Relaxed structures from a DFT study of the gas-phase protolysis Rh(C2H4)2Cp + HCl → Rh(C2H4)2Cl + CpH

They can include metastable forms and fragments. Learned potentials proposed many of the starting structures.

The reactants' complex (9 C, 1 Cl, 14 H and 1 Rh atoms, singlet), relaxed in ωB97X-D3(BJ):
25
pbc="F F F"
Rh -0.197 -0.104 -0.063
C -1.069 0.574 -1.86
H -2.093 0.936 -1.739
H -0.953 -0.193 -2.633
C 0.019 1.411 -1.528
H 0.977 1.291 -2.045
H -0.163 2.422 -1.152
C -1.947 0.517 0.933
H -2.285 -0.277 1.607
H -2.723 0.893 0.261
C -0.875 1.355 1.312
H -0.383 1.208 2.279
H -0.823 2.381 0.934
C 0.861 -1.833 -0.954
H 0.895 -2.017 -2.028
C -0.112 -2.348 -0.048
H -0.959 -2.984 -0.299
C 0.214 -1.835 1.243
H -0.339 -2.024 2.164
C 1.444 -1.094 1.15
H 1.964 -0.605 1.973
C 1.841 -1.09 -0.206
H 2.722 -0.597 -0.616
Cl 2.485 2.401 0.819
H 1.498 1.611 0.497
